Relaxed point defects in Li4Cr2Si3O10 (C2/c)

Each is one defect in a periodic cell, named by the atoms that it adds and removes. Nearby atoms may have rearranged, and its site needn't be the most stable one. Unless it was free, the lattice is the bulk crystal's, which may come from another functional.

One O vacancy (Cr16Li32O79Si24), relaxed in r2SCAN+U:
151
Lattice="-9.1572 -5.5466 -0.057 -9.1572 5.5466 -0.057 -15.7155 0 -16.3717" pbc="T T T"
O -30.153 0.938 -15.835
O -25.528 3.719 -15.796
O -25.567 -1.847 -15.733
Li -31.859 -0.405 -15.732
O -20.963 0.937 -15.744
Li -27.268 -3.218 -15.6
Li -22.681 -0.445 -15.581
Li -27.256 2.325 -15.593
O -22.224 -2.261 -15.362
O -26.807 0.493 -15.355
O -22.209 3.298 -15.423
O -17.642 0.508 -15.343
Cr -24.297 -3.377 -15.108
Cr -28.888 -0.591 -15.144
Cr -19.715 -0.608 -15.069
Cr -24.298 2.179 -15.142
Si -21.122 -3.284 -14.823
Si -25.687 -0.506 -14.803
Si -16.528 -0.498 -14.799
Si -21.116 2.286 -14.832
O -24.226 0.187 -14.573
O -19.662 -2.612 -14.535
O -15.065 0.174 -14.526
O -19.66 2.961 -14.532
O -21.71 -3.921 -13.395
O -17.128 -1.129 -13.372
O -21.707 1.666 -13.388
O -26.238 -1.087 -13.327
O -24.357 -3.007 -13.076
O -28.902 -0.209 -13.112
O -24.322 2.585 -13.115
O -19.778 -0.224 -13.046
Li -23.582 0.782 -12.821
Li -19.074 -2.091 -12.721
Li -14.449 0.718 -12.734
Li -19.067 3.485 -12.718
Si -20.915 -4.911 -12.351
Si -20.939 0.638 -12.352
Si -25.504 -2.174 -12.325
Si -16.346 -2.141 -12.343
Li -27.31 0.647 -12.049
Li -22.805 3.503 -11.96
Li -22.834 -2.038 -11.91
Li -18.254 0.727 -11.875
O -17.492 -3.018 -11.638
O -22.117 -0.188 -11.633
O -12.914 -0.221 -11.579
O -17.524 2.54 -11.561
O -20.156 -3.864 -11.338
O -15.584 -1.113 -11.31
O -20.153 1.652 -11.324
O -24.701 -1.245 -11.236
O -26.767 0.119 -10.209
O -22.2 2.922 -10.159
O -22.189 -2.606 -10.132
O -17.625 0.155 -10.087
Si -20.726 -3.289 -9.88
Si -16.16 -0.531 -9.854
Si -20.739 2.246 -9.877
Si -25.331 -0.57 -9.843
Cr -17.52 -3.438 -9.616
Cr -22.148 -0.611 -9.599
Cr -12.958 -0.63 -9.563
Cr -17.556 2.133 -9.501
O -19.608 -2.302 -9.307
O -24.224 0.446 -9.3
O -15.049 0.474 -9.295
O -19.63 3.241 -9.304
Li -14.575 -3.276 -9.077
Li -19.159 -0.48 -9.07
Li -9.998 -0.484 -9.056
Li -14.584 2.297 -9.067
O -16.29 -1.892 -8.955
O -20.875 0.904 -8.951
O -11.708 0.901 -8.915
O -16.368 3.686 -8.795
O -17.57 -3.791 -7.607
O -22.257 -0.932 -7.579
O -13.069 -0.948 -7.553
Li -19.37 -2.341 -7.401
Li -23.985 0.415 -7.377
Li -14.78 0.42 -7.392
O -17.701 1.817 -7.444
Li -19.368 3.204 -7.383
O -14.307 -3.305 -7.164
O -14.334 2.249 -7.151
O -18.915 -0.531 -7.138
O -9.76 -0.522 -7.136
Cr -16.408 -2.215 -6.952
Cr -20.996 0.606 -6.936
Cr -11.824 0.597 -6.903
Cr -16.431 3.304 -6.757
Si -13.21 -2.28 -6.616
Si -17.785 0.442 -6.555
Si -8.641 0.466 -6.571
Si -13.219 3.261 -6.615
O -16.307 -0.239 -6.412
O -11.755 2.589 -6.365
O -11.752 -2.95 -6.315
O -7.219 -0.242 -6.177
O -13.821 -1.651 -5.191
O -9.281 1.166 -5.196
O -13.794 3.824 -5.148
O -18.274 0.893 -5.018
O -16.426 -2.611 -4.922
O -21.062 0.222 -4.927
O -11.891 0.23 -4.878
Li -15.657 -0.829 -4.679
O -16.413 2.793 -4.687
Li -11.13 2.051 -4.577
Li -11.162 -3.485 -4.507
Li -6.706 -0.71 -4.317
Si -13.069 -0.598 -4.174
Si -8.469 2.142 -4.155
Si -13.048 4.904 -4.148
Li -19.429 -0.642 -3.892
Si -17.593 1.964 -3.918
Li -14.697 2.211 -3.941
Li -14.915 -3.517 -3.816
Li -10.394 -0.77 -3.727
O -14.264 0.262 -3.523
O -9.607 3.025 -3.452
O -9.668 -2.599 -3.426
O -5.077 0.191 -3.397
O -12.3 -1.601 -3.126
O -7.733 1.076 -3.14
O -12.255 3.916 -3.109
O -14.353 -2.93 -2.016
O -18.948 -0.122 -2.037
O -14.333 2.641 -2.015
O -9.793 -0.164 -1.949
Si -17.496 0.645 -1.891
Si -12.907 -2.236 -1.705
Si -8.334 0.515 -1.682
Si -12.875 3.301 -1.689
Cr -14.328 0.648 -1.488
Cr -9.727 -2.157 -1.392
O -16.352 -0.39 -1.392
Cr -5.125 0.623 -1.377
Cr -9.685 3.441 -1.438
O -11.802 -3.243 -1.144
O -7.22 -0.482 -1.119
O -11.782 2.285 -1.125
Li -6.742 3.293 -0.991
Li -6.738 -2.302 -0.917
Li -11.335 0.464 -0.92
Li -2.169 0.476 -0.893
O -8.437 -3.657 -0.753
O -13.071 -0.9 -0.78
O -8.47 1.875 -0.785
O -3.884 -0.909 -0.704
